Relaxed surfaces of Mg6GeO8 (Fm-3m)

Miller indices refer to the conventional cell with roughly a = 8.4 Å. A slab's termination, or an adsorbate's site, needn't be the most stable one. Unless it was free, the lattice is the bulk crystal's, which may come from another functional.

A (100) slab (3 Ge, 18 Mg and 24 O atoms), relaxed in r2SCAN with the first 15 atoms held:
45
Lattice="5.93 0 0 0 5.93 0 0 0 24.992" pbc="T T F"
Mg 2.965 0 11.353
O 1.616 1.616 11.353
O 4.314 1.616 11.353
Mg 0 2.965 11.353
Ge 2.965 2.965 11.353
O 1.616 4.314 11.353
O 4.314 4.314 11.353
O 2.965 2.965 13.26
O 2.965 0 13.45
Mg 1.482 1.482 13.45
Mg 4.447 1.482 13.45
O 0 2.965 13.45
Mg 1.482 4.447 13.45
Mg 4.447 4.447 13.45
O 0 0 13.639
Mg 2.965 0 7.121
O 1.309 1.309 7.139
O 4.621 1.309 7.139
Mg 0 2.965 7.121
O 1.309 4.621 7.139
O 4.621 4.621 7.139
Ge 0 0 7.31
O 0 0 9.166
O 2.965 0 9.248
O 0 2.965 9.248
Mg 1.488 1.488 9.256
Mg 4.442 1.488 9.256
Mg 1.488 4.442 9.256
Mg 4.442 4.442 9.256
O 2.965 2.965 9.438
Mg 2.965 0 15.545
O 1.345 1.345 15.541
O 4.585 1.345 15.541
Mg 0 2.965 15.545
O 1.345 4.585 15.541
O 4.585 4.585 15.541
Ge 0 0 15.563
O 0 0 17.524
O 2.965 0 17.623
Mg 1.542 1.542 17.597
Mg 4.388 1.542 17.597
O 0 2.965 17.623
Mg 1.542 4.388 17.597
Mg 4.388 4.388 17.597
O 2.965 2.965 17.901

A (211) slab (6 Ge, 36 Mg and 48 O atoms), relaxed in r2SCAN:
90
Lattice="5.93 0 0 0 14.5254 0 0 0 24.591" pbc="T T F"
O 4.496 3.766 7.186
O 1.645 4.038 7.154
Mg 4.418 0.172 7.37
Mg 1.147 7.95 7.582
O 0.136 9.697 7.76
Ge 3.126 4.618 7.879
Mg 0.024 4.9 7.931
O 5.925 1.071 8.117
O 3.046 1.185 8.068
O 2.813 8.706 8.188
Mg 0.076 11.903 8.31
Mg 1.523 2.352 8.481
O 4.142 5.946 8.597
O 1.29 6.306 8.64
O 4.618 13.273 8.729
Mg 4.465 2.427 8.797
Mg 4.428 9.553 8.94
O 1.355 13.248 9.015
Mg 1.552 9.83 9.195
O 2.938 3.743 9.496
O 0.003 3.661 9.626
Mg 2.908 7.253 9.588
Ge 0.088 14.496 9.659
Mg 2.928 14.501 9.663
O 3.016 10.849 10.019
O 0.017 10.935 10.003
O 4.626 1.018 10.433
O 1.379 1.052 10.449
Mg 1.444 4.893 10.413
Mg 4.434 4.859 10.468
O 4.322 8.593 10.729
Mg 4.459 12.095 10.736
O 1.598 8.637 10.792
Mg 1.499 12.137 10.79
Mg 0.068 2.415 11.274
O 2.942 6.064 11.319
O 5.921 13.431 11.292
O 5.926 5.978 11.512
O 2.996 13.32 11.489
Ge 2.987 9.685 11.577
Mg 5.922 9.711 11.621
O 4.613 3.727 12.225
O 1.355 3.754 12.226
Mg 1.502 0 12.316
Mg 4.467 0 12.275
Mg 1.474 7.269 12.306
Mg 4.439 7.257 12.285
O 1.648 10.799 12.366
O 4.32 10.771 12.365
Ge 0.022 4.84 13.014
Mg 2.957 4.814 12.97
O 0.031 1.206 13.102
O 2.961 8.548 13.079
O 2.956 1.094 13.299
O 5.907 8.462 13.272
Mg 3.033 12.11 13.317
Mg 4.464 2.388 13.801
O 4.563 5.888 13.799
Mg 1.494 2.43 13.855
O 1.357 5.932 13.862
Mg 1.469 9.666 14.123
O 4.344 13.474 14.142
Mg 4.409 9.632 14.178
O 1.661 13.508 14.158
O 2.982 3.591 14.588
O 0.051 3.676 14.572
Ge 3.053 0.03 14.932
Mg 5.893 0.024 14.928
Mg 5.873 7.273 15.003
O 2.968 10.864 14.965
O 5.903 10.782 15.095
Mg 4.517 4.695 15.396
O 4.32 1.277 15.576
Mg 1.463 4.972 15.651
Mg 1.5 12.098 15.794
O 1.653 1.252 15.862
O 4.255 8.219 15.951
O 1.177 8.579 15.994
Mg 4.488 12.173 16.109
Mg 3.041 2.622 16.281
O 5.778 5.819 16.403
O 0.081 13.34 16.523
O 2.961 13.454 16.474
Mg 2.989 9.626 16.66
Ge 0.161 9.907 16.712
O 3.101 4.828 16.831
Mg 4.112 6.575 17.009
Mg 1.453 14.353 17.221
O 4.61 10.488 17.437
O 1.531 10.76 17.405

A (210) slab (6 Ge, 36 Mg and 48 O atoms), relaxed in r2SCAN with the first 32 atoms held:
90
Lattice="8.3862 0 0 -4.1931 9.3761 0 0 0 24.8875" pbc="T T F"
O 0 2.728 10.227
O 0 9.207 10.91
Mg 2.097 0 10.995
Mg 6.29 0 10.995
O -2.097 4.688 10.995
Mg 0 4.688 10.995
O 2.097 4.688 10.995
Mg 4.193 4.688 10.995
O 0 0.169 11.08
O 0 6.648 11.763
Ge 0 1.875 11.933
O 1.907 1.875 11.933
O 6.479 1.875 11.933
Mg -2.097 6.563 11.933
Mg 2.097 6.563 11.933
O 4.193 6.479 12.102
O 0 3.581 12.786
Mg 2.097 3.75 12.87
Mg 6.29 3.75 12.87
O -2.097 8.438 12.87
Mg 0 8.438 12.87
O 2.097 8.438 12.87
Mg 4.193 8.438 12.87
O 4.193 3.92 12.955
O 0 1.022 13.639
Mg 2.097 0.938 13.808
Mg 6.29 0.938 13.808
O -2.286 5.626 13.808
O 2.286 5.626 13.808
Ge 4.193 5.626 13.808
O 4.193 0.853 13.977
O 4.193 7.332 14.661
O 0 1.885 7.171
Mg 1.879 2.138 7.325
O 4.193 2.133 7.267
Mg 6.508 2.138 7.325
O -2.07 6.682 7.273
Mg 0 6.672 7.329
O 2.07 6.682 7.273
Mg 4.193 6.73 7.367
O 4.193 8.482 8.129
Ge 4.193 3.623 8.334
O 2.352 3.749 8.257
O 6.034 3.749 8.257
Mg -2.216 8.38 8.294
O 0 8.397 8.34
Mg 2.216 8.38 8.294
O 4.193 5.408 8.915
Mg 0 0.91 8.971
O 2.107 0.941 9.045
O 6.279 0.941 9.045
Mg -2.069 5.595 9.003
Mg 2.069 5.595 9.003
Mg 4.193 0.908 9.056
O 0 5.795 9.185
O 4.193 2.835 9.987
Mg 2.077 2.8 10.103
Mg 6.309 2.8 10.103
O -1.893 7.496 10.09
Ge 0 7.504 10.074
O 1.893 7.496 10.09
Mg 0 2.793 14.67
O 2.092 2.833 14.744
Mg 4.193 2.801 14.72
O 6.294 2.833 14.744
Mg -2.091 7.492 14.718
Mg 2.091 7.492 14.718
O 0 7.715 14.803
O 4.193 4.755 15.552
O 2.278 0.021 15.773
Ge 4.193 0.011 15.798
O 6.108 0.021 15.773
Mg 2.113 4.709 15.773
Mg 6.274 4.709 15.773
O 0 4.629 15.857
O 4.193 1.741 16.506
O 0 1.891 16.519
O -2.072 6.55 16.525
Mg 0 6.6 16.488
O 2.072 6.55 16.525
Mg 2.14 1.903 16.583
Mg 6.246 1.903 16.583
Mg 4.193 6.541 16.604
Ge 0 3.487 17.304
O 0 8.411 17.421
Mg -2.278 8.265 17.454
Mg 2.278 8.265 17.454
O 1.701 3.596 17.662
O 6.685 3.596 17.662
O 4.193 8.08 17.8

A (311) slab (5 Ge, 30 Mg and 40 O atoms), relaxed in r2SCAN with the first 27 atoms held:
75
Lattice="5.93 0 0 -2.965 9.8337 0 0 0 26.7915" pbc="T T F"
Mg 1.482 0.447 11.414
Mg 4.447 0.447 11.414
Ge 0 5.364 11.414
Mg 2.965 5.364 11.414
O 0 1.788 12.046
O -1.349 6.584 11.989
O 1.349 6.584 11.989
O 2.965 1.707 12.217
Mg 1.482 3.129 12.678
Mg 4.447 3.129 12.678
Mg 0 8.046 12.678
O 0 4.551 13.139
O 2.965 4.47 13.31
O -1.349 9.508 13.367
O 1.349 9.508 13.367
Mg 0 0.894 13.942
Ge 2.965 0.894 13.942
Mg -1.482 5.811 13.942
Mg 1.482 5.811 13.942
O 1.616 2.114 14.517
O 4.314 2.114 14.517
O 0 7.152 14.574
O 2.965 7.071 14.746
Mg 2.965 3.576 15.207
Mg -1.482 8.493 15.207
Mg 1.482 8.493 15.207
O 2.965 0.081 15.668
O 0 1.1 7.172
Mg 1.393 2.391 7.748
Mg 4.537 2.391 7.748
Mg 2.965 7.434 7.674
O 2.965 3.592 7.926
O 0 3.669 8.319
O -1.601 8.65 8.281
O 1.601 8.65 8.281
Ge 0 0.077 8.739
Mg 1.502 4.844 8.921
Mg 4.428 4.844 8.921
Mg 0 9.718 8.923
O 2.965 6.236 9.319
O 1.399 1.238 9.41
O 4.531 1.238 9.41
O 0 6.187 9.637
Mg 0 2.673 10.222
Mg -1.482 7.627 10.167
Mg 1.482 7.627 10.167
O 2.965 9.05 10.529
O 1.362 4.152 10.812
O 4.568 4.152 10.812
O 0 8.922 10.759
O 0 0.004 15.763
O 1.611 5.035 15.852
O 4.318 5.035 15.852
Mg 1.473 1.315 16.495
Mg 4.457 1.315 16.495
Mg 0 6.24 16.492
Ge 2.965 6.24 16.455
O 2.965 2.653 17.048
O -1.619 7.443 17.032
O 1.619 7.443 17.032
O 0 2.647 17.175
Mg 1.476 3.953 17.806
Mg 4.454 3.953 17.806
O 2.965 5.319 18.148
Mg 2.965 8.908 18.051
O 1.315 0.567 18.404
O 4.615 0.567 18.404
O 0 5.499 18.403
Ge 0 1.847 18.895
Mg -1.579 6.568 18.933
Mg 1.579 6.568 18.933
Mg 2.965 1.658 19.038
O 1.384 2.829 19.507
O 4.546 2.829 19.507
O 2.965 7.673 19.597
